Relaxed structures from a DFT study of the reaction O-H* + SiMe3(NMe2) → O-SiMe3* + HNMe2 (first ligand exchange) on Si(111), with one OH on each top Si atom

They can include metastable forms and reference structures, such as a clean host or a free molecule. Learned potentials proposed many of the starting structures, and made any amorphous part.

A slab (H18O9Si54), relaxed in r2SCAN+rVV10 with the first 27 atoms held:
81
Lattice="11.531 0 0 -5.7655 9.9861 0 0 0 30" pbc="T T F"
H 1.922 1.11 6
H 5.765 1.11 6
H 9.609 1.11 6
H 0 4.439 6
H 3.843 4.439 6
H 7.687 4.439 6
H -1.922 7.767 6
H 1.922 7.767 6
H 5.765 7.767 6
Si 1.922 1.11 7.495
Si 5.765 1.11 7.495
Si 9.609 1.11 7.495
Si 0 4.438 7.495
Si 3.844 4.438 7.495
Si 7.687 4.438 7.495
Si -1.922 7.767 7.495
Si 1.922 7.767 7.495
Si 5.766 7.767 7.495
Si 0 0 8.28
Si 3.844 0 8.28
Si 7.687 0 8.28
Si -1.922 3.329 8.28
Si 1.922 3.329 8.28
Si 5.766 3.329 8.28
Si -3.844 6.657 8.28
Si 0 6.657 8.28
Si 3.844 6.657 8.28
Si 0 0.001 10.628
Si 3.844 0.001 10.628
Si 7.688 0 10.628
Si -1.921 3.33 10.628
Si 1.922 3.329 10.629
Si 5.765 3.329 10.628
Si -3.843 6.658 10.628
Si 0.001 6.658 10.628
Si 3.844 6.658 10.628
Si 0.001 2.22 11.414
Si 3.844 2.219 11.414
Si 7.688 2.219 11.411
Si -1.921 5.548 11.413
Si 1.923 5.548 11.413
Si 5.767 5.548 11.413
Si -3.843 8.876 11.411
Si 0.001 8.877 11.413
Si 3.844 8.877 11.414
Si 0.001 2.191 13.768
Si 3.845 2.191 13.769
Si 7.688 2.191 13.763
Si -1.921 5.519 13.767
Si 1.923 5.52 13.767
Si 5.766 5.52 13.767
Si -3.843 8.848 13.764
Si 0 8.848 13.767
Si 3.845 8.848 13.768
Si 1.923 1.073 14.542
Si 5.769 1.075 14.542
Si 9.61 1.075 14.542
Si 0.002 4.404 14.543
Si 3.845 4.404 14.544
Si 7.689 4.402 14.541
Si -1.922 7.732 14.543
Si 1.922 7.732 14.543
Si 5.768 7.732 14.543
O 1.924 0.949 16.209
O 5.773 0.96 16.209
O 9.607 0.963 16.209
O 0.002 4.289 16.21
O 3.844 4.289 16.211
O 7.688 4.281 16.208
O -1.926 7.617 16.209
O 1.922 7.614 16.21
O 5.771 7.618 16.21
H 1.933 1.788 16.682
H 5.797 1.803 16.677
H 9.604 1.805 16.676
H 0.007 5.131 16.678
H 3.849 5.131 16.679
H 7.696 5.121 16.68
H -1.932 8.459 16.677
H 1.919 8.456 16.679
H 5.783 8.46 16.677

A slab (C5H33NO9Si55), relaxed in r2SCAN+rVV10 with the first 27 atoms held:
103
Lattice="11.531 0 0 -5.7655 9.9861 0 0 0 30" pbc="T T F"
H 1.922 1.11 6
H 5.765 1.11 6
H 9.609 1.11 6
H 0 4.439 6
H 3.843 4.439 6
H 7.687 4.439 6
H -1.922 7.767 6
H 1.922 7.767 6
H 5.765 7.767 6
Si 1.922 1.11 7.495
Si 5.765 1.11 7.495
Si 9.609 1.11 7.495
Si 0 4.438 7.495
Si 3.844 4.438 7.495
Si 7.687 4.438 7.495
Si -1.922 7.767 7.495
Si 1.922 7.767 7.495
Si 5.766 7.767 7.495
Si 0 0 8.28
Si 3.844 0 8.28
Si 7.687 0 8.28
Si -1.922 3.329 8.28
Si 1.922 3.329 8.28
Si 5.766 3.329 8.28
Si -3.844 6.657 8.28
Si 0 6.657 8.28
Si 3.844 6.657 8.28
Si 7.706 0.005 10.638
Si -1.924 3.336 10.632
Si 1.924 3.338 10.624
Si 5.779 3.318 10.612
Si 0.001 6.649 10.628
Si -3.847 6.667 10.632
Si 3.831 6.669 10.631
Si -1.934 9.971 10.621
Si 5.766 9.982 10.637
Si 0.004 2.223 11.395
Si 3.853 2.21 11.358
Si 7.694 2.224 11.44
Si 1.922 5.549 11.443
Si 5.753 5.539 11.36
Si -1.928 5.556 11.423
Si 0.006 8.877 11.37
Si -3.852 8.877 11.461
Si 3.855 8.877 11.467
Si 0.019 2.202 13.739
Si 3.867 2.175 13.686
Si 5.735 5.515 13.685
Si 0.005 8.845 13.703
Si 7.697 2.213 13.809
Si -1.944 5.537 13.782
Si 1.916 5.521 13.814
Si -3.857 8.855 13.84
Si 3.864 8.855 13.849
Si 1.956 1.119 14.528
Si 5.77 1.054 14.508
Si -0.031 4.403 14.545
Si 3.851 4.361 14.508
Si 7.637 4.451 14.544
Si 9.642 1.112 14.562
Si 5.773 7.666 14.599
Si -1.896 7.758 14.551
Si 1.904 7.754 14.551
O 5.716 0.851 16.176
O 9.704 1.137 16.234
O 2.064 1.209 16.192
O 3.876 4.088 16.161
O -0.102 4.242 16.212
O 7.516 4.521 16.208
O 5.823 7.25 16.195
O -1.783 7.723 16.223
O 1.796 7.724 16.222
H 2.347 2.075 16.513
H 7.111 5.35 16.502
H 9.968 1.991 16.598
H -1.496 8.561 16.605
H 1.588 8.575 16.624
H 5.675 1.672 16.679
H 3.903 4.867 16.731
H -0.286 5.062 16.684
H 5.761 7.854 17.003
H 3.41 6.531 17.618
H 3.161 9.616 18.001
H -4.418 9.956 18.047
H -3.727 7.645 18.242
H 11.203 0.421 18.318
H 4.573 5.579 18.596
C 3.768 6.317 18.628
N 5.86 8.367 18.62
C -5.284 9.779 18.688
H 6.708 6.461 18.96
C 7 7.513 18.972
C 3.091 9.273 19.036
H 2.939 5.884 19.193
H 2.078 8.897 19.209
Si 4.331 7.928 19.387
H 0.739 0.102 19.712
H 9 0.156 19.681
H -4.136 7.748 19.969
C 4.573 7.722 21.231
H 5.236 6.886 21.463
H 3.618 7.529 21.727
H 5 8.622 21.681

A slab (C5H33NO9Si55), relaxed in r2SCAN+rVV10 with the first 27 atoms held:
103
Lattice="11.531 0 0 -5.7655 9.9861 0 0 0 30" pbc="T T F"
H 1.922 1.11 6
H 5.765 1.11 6
H 9.609 1.11 6
H 0 4.439 6
H 3.843 4.439 6
H 7.687 4.439 6
H -1.922 7.767 6
H 1.922 7.767 6
H 5.765 7.767 6
Si 1.922 1.11 7.495
Si 5.765 1.11 7.495
Si 9.609 1.11 7.495
Si 0 4.438 7.495
Si 3.844 4.438 7.495
Si 7.687 4.438 7.495
Si -1.922 7.767 7.495
Si 1.922 7.767 7.495
Si 5.766 7.767 7.495
Si 0 0 8.28
Si 3.844 0 8.28
Si 7.687 0 8.28
Si -1.922 3.329 8.28
Si 1.922 3.329 8.28
Si 5.766 3.329 8.28
Si -3.844 6.657 8.28
Si 0 6.657 8.28
Si 3.844 6.657 8.28
Si 7.711 0 10.641
Si 1.921 3.335 10.624
Si 5.771 3.317 10.612
Si 9.604 3.334 10.628
Si -3.847 6.667 10.63
Si -0.004 6.655 10.626
Si 3.831 6.672 10.628
Si -5.762 9.98 10.638
Si -1.927 9.975 10.628
Si -0.001 2.221 11.394
Si 3.847 2.213 11.378
Si 7.688 2.222 11.429
Si 5.751 5.539 11.351
Si -1.929 5.552 11.417
Si 1.917 5.552 11.421
Si 0.012 8.878 11.389
Si -3.845 8.878 11.458
Si 3.863 8.875 11.48
Si 0.001 2.199 13.737
Si 3.856 2.182 13.716
Si 5.732 5.514 13.672
Si 0.025 8.843 13.731
Si 7.686 2.207 13.791
Si -1.948 5.526 13.772
Si 1.905 5.524 13.781
Si -3.833 8.856 13.835
Si 3.893 8.845 13.87
Si 1.932 1.118 14.53
Si 5.764 1.06 14.522
Si -0.029 4.403 14.534
Si 3.833 4.386 14.499
Si 7.628 4.442 14.529
Si -1.88 7.741 14.546
Si 9.62 1.11 14.562
Si 1.933 7.739 14.562
Si 5.821 7.653 14.609
O 5.72 0.893 16.191
O 9.627 1.149 16.232
O 1.969 1.188 16.201
O 3.816 4.213 16.165
O -0.075 4.255 16.203
O 7.491 4.518 16.193
O 5.928 7.21 16.196
O -1.777 7.662 16.216
O 1.873 7.65 16.235
H 2.134 2.073 16.549
H 7.052 5.343 16.459
H 9.827 2.015 16.607
H -1.535 8.499 16.628
H 5.717 1.724 16.679
H 3.737 5.034 16.665
H -0.231 5.082 16.673
H 1.773 8.504 16.67
H 6.198 7.758 17.008
H -0.019 0.163 17.653
H -3.494 9.606 17.882
H 4.986 5.392 18.178
H 3.887 6.771 18.346
H 4.494 9.111 18.325
N 6.465 8.379 18.535
C 5.505 9.489 18.487
H -2.983 8.079 18.62
C -3.701 8.895 18.684
H 7.872 5.621 18.804
C 4.587 6.126 18.883
H 11.279 0.096 19.412
Si 6.022 7.061 19.628
H -3.561 9.416 19.643
H 4.032 5.583 19.652
C 7.484 5.915 19.783
H 7.177 5.001 20.298
H -3.227 6.355 20.354
H 4.643 8.357 21.246
C 5.551 7.754 21.302
H 6.344 8.383 21.715
H 5.367 6.947 22.015

A slab (C5H33NO9Si55), relaxed in r2SCAN+rVV10 with the first 27 atoms held:
103
Lattice="11.531 0 0 -5.7655 9.9861 0 0 0 30" pbc="T T F"
H 1.922 1.11 6
H 5.765 1.11 6
H 9.609 1.11 6
H 0 4.439 6
H 3.843 4.439 6
H 7.687 4.439 6
H -1.922 7.767 6
H 1.922 7.767 6
H 5.765 7.767 6
Si 1.922 1.11 7.495
Si 5.765 1.11 7.495
Si 9.609 1.11 7.495
Si 0 4.438 7.495
Si 3.844 4.438 7.495
Si 7.687 4.438 7.495
Si -1.922 7.767 7.495
Si 1.922 7.767 7.495
Si 5.766 7.767 7.495
Si 0 0 8.28
Si 3.844 0 8.28
Si 7.687 0 8.28
Si -1.922 3.329 8.28
Si 1.922 3.329 8.28
Si 5.766 3.329 8.28
Si -3.844 6.657 8.28
Si 0 6.657 8.28
Si 3.844 6.657 8.28
Si 7.696 0.001 10.649
Si 1.93 3.331 10.627
Si 5.762 3.308 10.613
Si 9.606 3.321 10.617
Si -3.832 6.672 10.62
Si 0.007 6.663 10.622
Si 3.833 6.679 10.624
Si -1.938 9.984 10.644
Si 5.765 9.971 10.642
Si 5.765 5.541 11.302
Si 0.004 2.216 11.38
Si 3.844 2.218 11.437
Si 7.687 2.228 11.43
Si -1.912 5.54 11.373
Si 1.926 5.551 11.412
Si -0.006 8.881 11.414
Si -3.852 8.871 11.481
Si 3.849 8.88 11.487
Si 5.764 5.524 13.603
Si 0.007 2.191 13.716
Si -1.898 5.52 13.708
Si 3.846 2.199 13.804
Si 7.685 2.235 13.792
Si 1.939 5.534 13.766
Si -0.006 8.864 13.768
Si -3.855 8.836 13.872
Si 3.854 8.861 13.882
Si 0.018 4.397 14.503
Si 3.89 4.442 14.508
Si 7.672 4.493 14.489
Si 1.908 1.1 14.566
Si 5.781 1.085 14.562
Si 9.617 1.135 14.56
Si 5.76 7.635 14.597
Si -1.895 7.707 14.551
Si 1.893 7.743 14.57
O 5.831 0.929 16.223
O 1.842 1.138 16.236
O 9.646 1.216 16.227
O 0.019 4.243 16.177
O 4.023 4.514 16.175
O 7.604 4.721 16.151
O 5.764 7.106 16.174
O -1.785 7.562 16.215
O 1.785 7.631 16.236
H 6.957 5.411 16.378
H 4.348 5.38 16.465
H 1.732 2.021 16.607
H 9.885 2.082 16.577
H 0.212 5.06 16.65
H -2.332 6.849 16.564
H 5.865 1.754 16.719
H 1.347 8.379 16.66
H 5.855 7.654 17.054
H 0.065 0.169 17.676
H -3.642 8.969 17.782
H 3.258 6.993 18.182
H 4.325 9.432 18.231
H 5.756 4.987 18.267
N 6.045 8.238 18.502
C 5.382 9.549 18.463
C -4.033 8.409 18.634
H -3.539 7.436 18.662
C 6.049 5.374 19.245
H 7.139 5.36 19.296
C 3.477 7.029 19.253
H 11.25 0.102 19.415
Si 5.307 7.049 19.594
H -3.769 8.954 19.55
H 3.026 6.145 19.711
H 2.971 7.905 19.663
H 5.684 4.662 19.991
C 5.646 7.531 21.369
H 6.715 7.519 21.595
H 5.267 8.53 21.595
H 5.16 6.834 22.056

A slab (C5H33NO9Si55), relaxed in r2SCAN+rVV10 with the first 27 atoms held:
103
Lattice="11.531 0 0 -5.7655 9.9861 0 0 0 30" pbc="T T F"
H 1.922 1.11 6
H 5.765 1.11 6
H 9.609 1.11 6
H 0 4.439 6
H 3.844 4.439 6
H 7.687 4.439 6
H -1.922 7.768 6
H 1.922 7.768 6
H 5.765 7.768 6
Si 1.922 1.11 7.495
Si 5.766 1.11 7.495
Si 9.609 1.11 7.495
Si 0 4.438 7.495
Si 3.844 4.438 7.495
Si 7.687 4.438 7.495
Si -1.922 7.767 7.495
Si 1.922 7.767 7.495
Si 5.766 7.767 7.495
Si 0 0 8.28
Si 3.844 0 8.28
Si 7.687 0 8.28
Si -1.922 3.329 8.28
Si 1.922 3.329 8.28
Si 5.766 3.329 8.28
Si -3.844 6.658 8.28
Si 0 6.658 8.28
Si 3.844 6.658 8.28
Si 3.826 0.005 10.638
Si -1.923 3.338 10.624
Si 1.924 3.336 10.632
Si 5.753 3.319 10.611
Si -0.001 6.65 10.629
Si -3.831 6.669 10.631
Si 3.848 6.667 10.631
Si -5.764 9.983 10.636
Si 1.935 9.971 10.621
Si -0.003 2.223 11.396
Si 3.839 2.224 11.439
Si 7.68 2.21 11.356
Si -1.92 5.549 11.442
Si 5.779 5.539 11.36
Si 1.929 5.556 11.423
Si -0.004 8.877 11.374
Si -3.852 8.877 11.466
Si 3.855 8.877 11.455
Si -0.018 2.202 13.74
Si 7.665 2.176 13.683
Si 5.796 5.515 13.685
Si -0.001 8.846 13.708
Si 3.834 2.212 13.808
Si -1.916 5.52 13.812
Si 1.944 5.536 13.782
Si -3.86 8.854 13.848
Si 3.861 8.855 13.831
Si 5.764 1.057 14.509
Si 9.575 1.116 14.524
Si 0.031 4.403 14.546
Si 3.895 4.449 14.543
Si 7.682 4.361 14.506
Si 1.905 7.758 14.548
Si 1.892 1.109 14.562
Si 5.761 7.667 14.596
Si -1.899 7.753 14.552
O 5.82 0.869 16.177
O 1.831 1.126 16.233
O 9.463 1.192 16.189
O 7.658 4.084 16.159
O 0.096 4.244 16.213
O 4.016 4.518 16.208
O 5.703 7.254 16.193
O -1.795 7.719 16.223
O 1.812 7.723 16.22
H 9.188 2.057 16.518
H 4.42 5.348 16.503
H 1.579 1.981 16.604
H -1.556 8.562 16.626
H 1.607 8.582 16.61
H 5.858 1.694 16.674
H 7.645 4.861 16.731
H 0.271 5.065 16.687
H 5.763 7.855 17.002
H -3.423 6.534 17.611
H -3.165 9.603 18.014
H 4.405 9.945 18.057
H 3.714 7.634 18.24
H 0.313 0.411 18.333
H 6.949 5.572 18.582
C 7.753 6.311 18.621
N 5.657 8.356 18.626
C 5.269 9.767 18.698
H 4.812 6.446 18.944
C 4.518 7.497 18.969
C -3.108 9.265 19.051
H -2.947 5.875 19.18
H -2.097 8.894 19.239
Si -4.345 7.914 19.392
H 10.774 0.087 19.723
H 2.502 0.15 19.691
H 4.122 7.719 19.969
C 6.945 7.695 21.235
H 6.28 6.86 21.462
H -3.631 7.496 21.727
H 6.523 8.593 21.692

A slab (C3H26O9Si55), relaxed in r2SCAN+rVV10 with the first 27 atoms held:
93
Lattice="11.531 0 0 -5.7655 9.9861 0 0 0 30" pbc="T T F"
H 1.922 1.11 6
H 5.765 1.11 6
H 9.609 1.11 6
H 0 4.439 6
H 3.843 4.439 6
H 7.687 4.439 6
H -1.922 7.767 6
H 1.922 7.767 6
H 5.765 7.767 6
Si 1.922 1.11 7.495
Si 5.765 1.11 7.495
Si 9.609 1.11 7.495
Si 0 4.438 7.495
Si 3.844 4.438 7.495
Si 7.687 4.438 7.495
Si -1.922 7.767 7.495
Si 1.922 7.767 7.495
Si 5.766 7.767 7.495
Si 0 0 8.28
Si 3.844 0 8.28
Si 7.687 0 8.28
Si -1.922 3.329 8.28
Si 1.922 3.329 8.28
Si 5.766 3.329 8.28
Si -3.844 6.657 8.28
Si 0 6.657 8.28
Si 3.844 6.657 8.28
Si 0.006 0.003 10.635
Si -1.92 3.329 10.626
Si 1.92 3.335 10.627
Si 5.765 3.341 10.626
Si 0.001 6.648 10.625
Si 3.851 6.658 10.64
Si 7.674 6.659 10.639
Si -1.926 9.975 10.619
Si 1.933 9.982 10.618
Si 0.002 2.225 11.421
Si 3.846 2.21 11.372
Si 7.683 2.216 11.385
Si -1.93 5.548 11.406
Si 1.928 5.551 11.427
Si -3.842 8.876 11.438
Si 0.008 8.874 11.374
Si 3.852 8.88 11.425
Si 5.762 5.547 11.47
Si 3.847 2.172 13.706
Si 7.664 2.21 13.725
Si 0.012 8.844 13.71
Si 0.004 2.216 13.779
Si -1.943 5.524 13.754
Si 1.921 5.531 13.788
Si -3.835 8.857 13.804
Si 3.849 8.885 13.783
Si 5.743 5.539 13.855
Si 1.933 1.1 14.547
Si 5.764 1.058 14.499
Si 9.583 1.139 14.527
Si 3.816 4.35 14.544
Si -1.888 7.736 14.525
Si 1.927 7.757 14.537
Si -0.019 4.436 14.551
Si 7.676 4.404 14.561
Si 5.762 7.782 14.601
O 5.751 0.897 16.167
O 1.982 1.108 16.219
O 9.43 1.291 16.186
O 3.728 4.026 16.186
O 7.659 4.324 16.231
O -0.072 4.395 16.22
O -1.749 7.626 16.185
O 1.881 7.708 16.211
O 5.754 7.887 16.23
H 2.28 1.95 16.588
H 8.364 3.779 16.602
H -0.165 5.262 16.632
H -1.655 8.467 16.644
H 1.655 8.55 16.624
H 10.205 1.057 16.709
H 5.749 1.726 16.658
H 3.695 4.781 16.785
H 3.698 6.436 17.921
Si 5.753 7.79 17.867
H 5.171 5.406 17.994
H -3.538 6.757 18.005
H -0.126 0.235 18.243
H 3.998 9.524 18.197
C 4.7 6.327 18.349
H -3.465 8.495 18.314
C -4.045 7.588 18.498
C 5.023 9.367 18.542
H 4.589 6.244 19.433
H -4.049 7.405 19.575
H 5.005 9.353 19.635

A slab (C3H26O9Si55), relaxed in r2SCAN+rVV10 with the first 27 atoms held:
93
Lattice="11.531 0 0 -5.7655 9.9861 0 0 0 30" pbc="T T F"
H 1.922 1.11 6
H 5.765 1.11 6
H 9.609 1.11 6
H 0 4.439 6
H 3.843 4.439 6
H 7.687 4.439 6
H -1.922 7.767 6
H 1.922 7.767 6
H 5.765 7.767 6
Si 1.922 1.11 7.495
Si 5.765 1.11 7.495
Si 9.609 1.11 7.495
Si 0 4.438 7.495
Si 3.844 4.438 7.495
Si 7.687 4.438 7.495
Si -1.922 7.767 7.495
Si 1.922 7.767 7.495
Si 5.766 7.767 7.495
Si 0 0 8.28
Si 3.844 0 8.28
Si 7.687 0 8.28
Si -1.922 3.329 8.28
Si 1.922 3.329 8.28
Si 5.766 3.329 8.28
Si -3.844 6.657 8.28
Si 0 6.657 8.28
Si 3.844 6.657 8.28
Si 0.001 0.003 10.639
Si -1.917 3.332 10.629
Si 1.918 3.332 10.629
Si 5.766 3.33 10.616
Si 0 6.653 10.623
Si 3.849 6.663 10.634
Si 7.682 6.663 10.634
Si -1.935 9.98 10.625
Si 1.936 9.98 10.625
Si 0.001 2.222 11.433
Si 3.847 2.217 11.384
Si 7.686 2.217 11.385
Si 5.766 5.54 11.416
Si -1.925 5.552 11.413
Si 1.926 5.552 11.413
Si 0.001 8.878 11.374
Si 3.854 8.876 11.449
Si -3.852 8.876 11.45
Si 3.852 2.187 13.724
Si 7.682 2.188 13.725
Si 0 8.85 13.71
Si 0.001 2.201 13.796
Si -1.924 5.529 13.767
Si 1.925 5.529 13.767
Si 5.766 5.513 13.77
Si -3.857 8.855 13.824
Si 3.858 8.855 13.822
Si 5.768 1.064 14.504
Si 3.838 4.386 14.526
Si 7.694 4.387 14.525
Si -1.904 7.748 14.532
Si 1.906 7.749 14.532
Si 1.945 1.103 14.556
Si 9.59 1.102 14.554
Si 0.001 4.425 14.551
Si 5.767 7.703 14.611
O 5.768 0.897 16.171
O 2.053 1.1 16.22
O 9.485 1.092 16.218
O 3.791 4.197 16.189
O 7.738 4.203 16.189
O 0 4.369 16.22
O 5.766 7.533 16.236
O -1.812 7.676 16.204
O 1.816 7.68 16.203
H 2.192 1.97 16.612
H 9.37 1.962 16.617
H -1.671 8.531 16.629
H 1.685 8.537 16.626
H 5.78 1.723 16.666
H 3.657 5.004 16.699
H 7.881 5.009 16.697
H -0.001 5.231 16.652
H 3.356 6.988 17.947
Si 5.766 7.613 17.883
H -3.355 6.987 17.953
H -4.889 9.909 18.026
H 4.885 9.907 18.031
C 5.766 9.387 18.415
H 4.39 5.635 18.477
H 7.139 5.633 18.474
C 4.251 6.719 18.514
C 7.279 6.717 18.516
H 5.769 9.465 19.506
H 4.066 6.973 19.561
H 7.459 6.967 19.565

A slab (C3H26O9Si55), relaxed in r2SCAN+rVV10 with the first 27 atoms held:
93
Lattice="11.531 0 0 -5.7655 9.9861 0 0 0 30" pbc="T T F"
H 1.922 1.11 6
H 5.765 1.11 6
H 9.609 1.11 6
H 0 4.439 6
H 3.843 4.439 6
H 7.687 4.439 6
H -1.922 7.767 6
H 1.922 7.767 6
H 5.765 7.767 6
Si 1.922 1.11 7.495
Si 5.765 1.11 7.495
Si 9.609 1.11 7.495
Si 0 4.438 7.495
Si 3.844 4.438 7.495
Si 7.687 4.438 7.495
Si -1.922 7.767 7.495
Si 1.922 7.767 7.495
Si 5.766 7.767 7.495
Si 0 0 8.28
Si 3.844 0 8.28
Si 7.687 0 8.28
Si -1.922 3.329 8.28
Si 1.922 3.329 8.28
Si 5.766 3.329 8.28
Si -3.844 6.657 8.28
Si 0 6.657 8.28
Si 3.844 6.657 8.28
Si -1.925 3.335 10.622
Si 1.926 3.331 10.619
Si 5.769 3.337 10.625
Si -0.008 6.656 10.621
Si 3.858 6.66 10.639
Si 7.674 6.665 10.644
Si -5.761 9.983 10.637
Si -1.932 9.978 10.63
Si 1.932 9.973 10.619
Si 0.001 2.226 11.389
Si 3.851 2.216 11.387
Si 7.688 2.205 11.376
Si -1.932 5.553 11.412
Si 1.923 5.553 11.384
Si 0.003 8.876 11.39
Si 3.851 8.879 11.441
Si 5.768 5.541 11.468
Si -3.847 8.879 11.469
Si 0.008 2.225 13.732
Si 3.858 2.191 13.729
Si 7.678 2.191 13.712
Si 1.911 5.532 13.724
Si 0.008 8.846 13.734
Si -1.947 5.534 13.765
Si 3.855 8.879 13.809
Si 5.754 5.527 13.851
Si -3.848 8.869 13.852
Si 1.928 1.136 14.543
Si 5.773 1.066 14.512
Si 9.613 1.145 14.525
Si -0.014 4.437 14.523
Si 3.797 4.39 14.532
Si 1.927 7.733 14.524
Si 7.687 4.376 14.551
Si -1.895 7.744 14.555
Si 5.754 7.751 14.634
O 5.774 0.923 16.179
O 1.924 1.241 16.212
O 9.553 1.34 16.193
O 3.621 4.203 16.192
O 7.707 4.223 16.213
O -0.019 4.369 16.193
O 1.894 7.547 16.188
O -1.757 7.638 16.217
O 5.686 7.748 16.26
H 2.233 2.095 16.545
H 8.377 3.605 16.534
H 10.416 1.408 16.617
H 3.263 4.975 16.645
H -0.164 5.221 16.623
H 5.813 1.751 16.67
H 1.94 8.362 16.7
H -1.541 8.469 16.655
Si 5.746 7.713 17.907
H 3.923 9.407 18.032
H -4.277 9.68 18.046
H 5.064 5.325 18.124
H 6.811 5.499 18.117
H -3.392 8.157 18.167
H 3.326 7.782 18.406
C 5.886 5.95 18.48
C 4.162 8.471 18.545
C -4.302 8.677 18.475
H 5.888 5.91 19.573
H 4.237 8.685 19.614
H -4.291 8.762 19.564

A slab (C3H26O9Si55), relaxed in r2SCAN+rVV10 with the first 27 atoms held:
93
Lattice="11.531 0 0 -5.7655 9.9861 0 0 0 30" pbc="T T F"
H 1.922 1.11 6
H 5.765 1.11 6
H 9.609 1.11 6
H 0 4.439 6
H 3.844 4.439 6
H 7.687 4.439 6
H -1.922 7.768 6
H 1.922 7.768 6
H 5.765 7.768 6
Si 1.922 1.11 7.495
Si 5.766 1.11 7.495
Si 9.609 1.11 7.495
Si 0 4.438 7.495
Si 3.844 4.438 7.495
Si 7.687 4.438 7.495
Si -1.922 7.767 7.495
Si 1.922 7.767 7.495
Si 5.766 7.767 7.495
Si 0 0 8.28
Si 3.844 0 8.28
Si 7.687 0 8.28
Si -1.922 3.329 8.28
Si 1.922 3.329 8.28
Si 5.766 3.329 8.28
Si -3.844 6.658 8.28
Si 0 6.658 8.28
Si 3.844 6.658 8.28
Si 11.527 0.004 10.635
Si -1.919 3.336 10.627
Si 1.921 3.331 10.625
Si 5.768 3.341 10.625
Si 0 6.65 10.626
Si 3.856 6.659 10.639
Si 7.68 6.66 10.64
Si -1.932 9.982 10.618
Si 1.928 9.976 10.619
Si 0 2.225 11.419
Si 3.85 2.216 11.381
Si 7.688 2.212 11.373
Si 1.931 5.55 11.408
Si -1.926 5.553 11.426
Si -3.85 8.881 11.43
Si -0.005 8.875 11.376
Si 3.845 8.877 11.438
Si 5.77 5.547 11.465
Si 3.871 2.21 13.719
Si 7.688 2.175 13.708
Si -0.009 8.846 13.713
Si -0.002 2.217 13.777
Si -1.919 5.533 13.786
Si 1.944 5.526 13.759
Si 5.789 5.538 13.848
Si -3.848 8.887 13.791
Si 3.839 8.858 13.803
Si 1.953 1.145 14.527
Si 5.772 1.062 14.499
Si 9.603 1.101 14.546
Si 7.717 4.355 14.542
Si 1.893 7.739 14.527
Si -1.923 7.758 14.539
Si 0.02 4.436 14.551
Si 3.859 4.402 14.559
Si 5.77 7.776 14.6
O 5.786 0.909 16.167
O 9.557 1.103 16.218
O 2.113 1.316 16.184
O 7.799 4.045 16.187
O 3.878 4.313 16.227
O 0.063 4.387 16.22
O 1.763 7.634 16.187
O -1.873 7.705 16.213
O 5.773 7.854 16.23
H 9.28 1.949 16.593
H 3.196 3.736 16.592
H 0.171 5.25 16.638
H -1.628 8.54 16.628
H 1.689 8.478 16.645
H 1.344 1.084 16.715
H 5.821 1.741 16.652
H 7.858 4.806 16.776
H -3.65 6.491 17.917
Si 5.785 7.786 17.869
H 3.575 6.69 18.009
H 6.443 5.423 18.068
H 0.065 0.24 18.158
H -4.041 9.568 18.187
C 6.892 6.372 18.374
H 3.455 8.419 18.352
C 4.063 7.526 18.512
C -5.071 9.402 18.509
H 7.032 6.335 19.457
H 4.083 7.322 19.586
H -5.085 9.429 19.601

A slab (C3H26O9Si55), relaxed in r2SCAN+rVV10 with the first 27 atoms held:
93
Lattice="11.531 0 0 -5.7655 9.9861 0 0 0 30" pbc="T T F"
H 1.922 1.11 6
H 5.765 1.11 6
H 9.609 1.11 6
H 0 4.439 6
H 3.843 4.439 6
H 7.687 4.439 6
H -1.922 7.767 6
H 1.922 7.767 6
H 5.765 7.767 6
Si 1.922 1.11 7.495
Si 5.765 1.11 7.495
Si 9.609 1.11 7.495
Si 0 4.438 7.495
Si 3.844 4.438 7.495
Si 7.687 4.438 7.495
Si -1.922 7.767 7.495
Si 1.922 7.767 7.495
Si 5.766 7.767 7.495
Si 0 0 8.28
Si 3.844 0 8.28
Si 7.687 0 8.28
Si -1.922 3.329 8.28
Si 1.922 3.329 8.28
Si 5.766 3.329 8.28
Si -3.844 6.657 8.28
Si 0 6.657 8.28
Si 3.844 6.657 8.28
Si 11.529 0.001 10.639
Si -1.915 3.333 10.626
Si 1.922 3.324 10.622
Si 5.769 3.334 10.619
Si -0.011 6.659 10.625
Si 3.85 6.665 10.632
Si 7.68 6.664 10.636
Si -1.926 9.984 10.629
Si 1.932 9.972 10.628
Si 0.002 2.222 11.425
Si 3.854 2.221 11.393
Si 7.692 2.212 11.372
Si -1.931 5.55 11.421
Si 1.92 5.548 11.374
Si 5.764 5.545 11.428
Si -3.847 8.882 11.438
Si 0 8.878 11.408
Si 3.852 8.874 11.459
Si 3.869 2.202 13.736
Si 7.698 2.179 13.705
Si 1.905 5.521 13.709
Si 0.008 2.202 13.784
Si -1.944 5.524 13.78
Si 5.753 5.529 13.788
Si 3.854 8.849 13.838
Si -3.848 8.871 13.802
Si -0.004 8.851 13.76
Si 1.956 1.116 14.546
Si 5.79 1.082 14.522
Si -0.006 4.426 14.535
Si 3.808 4.411 14.52
Si 7.667 4.368 14.521
Si -1.924 7.742 14.549
Si 1.907 7.712 14.527
Si 9.606 1.102 14.554
Si 5.788 7.731 14.617
O 5.831 0.995 16.189
O 2.048 1.116 16.211
O 9.545 1.101 16.222
O 7.651 4.125 16.179
O 3.688 4.312 16.192
O 0.026 4.381 16.206
O 1.848 7.489 16.187
O -1.891 7.646 16.219
O 5.859 7.637 16.246
H 6.087 1.812 16.633
H 2.294 1.965 16.596
H 9.526 1.976 16.627
H 3.222 5.053 16.596
H -0.06 5.243 16.629
H 7.46 4.897 16.722
H 1.844 8.296 16.714
H -1.9 8.499 16.67
Si 5.801 7.689 17.891
H 3.895 9.259 17.89
H 5.461 5.211 17.951
H -4.332 9.727 18.029
H 3.355 7.601 18.232
H -3.392 8.275 18.394
C 4.139 8.336 18.424
H 7.086 5.649 18.533
C 6.031 5.944 18.528
C -4.359 8.762 18.537
H 4.14 8.552 19.495
H 5.696 5.876 19.567
H -4.484 8.938 19.608
